Relaxed crystal structures

HfHg (P4/nmm), relaxed in optB86b-vdW:
{"group": "P4/nmm", "origin": 2, "cell": {"a": 3.177, "c": 8.416}, "sites": [["Hf", "2c", 0.25, 0.25, 0.1249], ["Hg", "2c", 0.25, 0.25, 0.6277]]}

HfAg (P4/nmm), relaxed in optB86b-vdW:
{"group": "P4/nmm", "origin": 2, "cell": {"a": 3.412, "c": 6.567}, "sites": [["Hf", "2c", 0.25, 0.25, 0.1408], ["Ag", "2c", 0.25, 0.25, 0.6159]]}

MgHf (P4/nmm), relaxed in optB86b-vdW:
{"group": "P4/nmm", "origin": 2, "cell": {"a": 3.044, "c": 9.574}, "sites": [["Mg", "2c", 0.25, 0.25, 0.127], ["Hf", "2c", 0.25, 0.25, 0.6117]]}

HfCd (P4/nmm), relaxed in optB86b-vdW:
{"group": "P4/nmm", "origin": 2, "cell": {"a": 3.042, "c": 9.069}, "sites": [["Hf", "2c", 0.25, 0.25, 0.1197], ["Cd", "2c", 0.25, 0.25, 0.6227]]}

HfAu (P4/nmm), relaxed in optB86b-vdW:
{"group": "P4/nmm", "origin": 2, "cell": {"a": 3.481, "c": 6.311}, "sites": [["Hf", "2c", 0.25, 0.25, 0.1474], ["Au", "2c", 0.25, 0.25, 0.6287]]}

HfCu (P4/nmm), relaxed in optB86b-vdW:
{"group": "P4/nmm", "origin": 2, "cell": {"a": 3.251, "c": 6.284}, "sites": [["Hf", "2c", 0.25, 0.25, 0.157], ["Cu", "2c", 0.25, 0.25, 0.599]]}

HfHg (P4/nmm), relaxed in r2SCAN+rVV10:
{"group": "P4/nmm", "origin": 2, "cell": {"a": 3.192, "c": 8.26}, "sites": [["Hf", "2c", 0.25, 0.25, 0.1271], ["Hg", "2c", 0.25, 0.25, 0.6256]]}
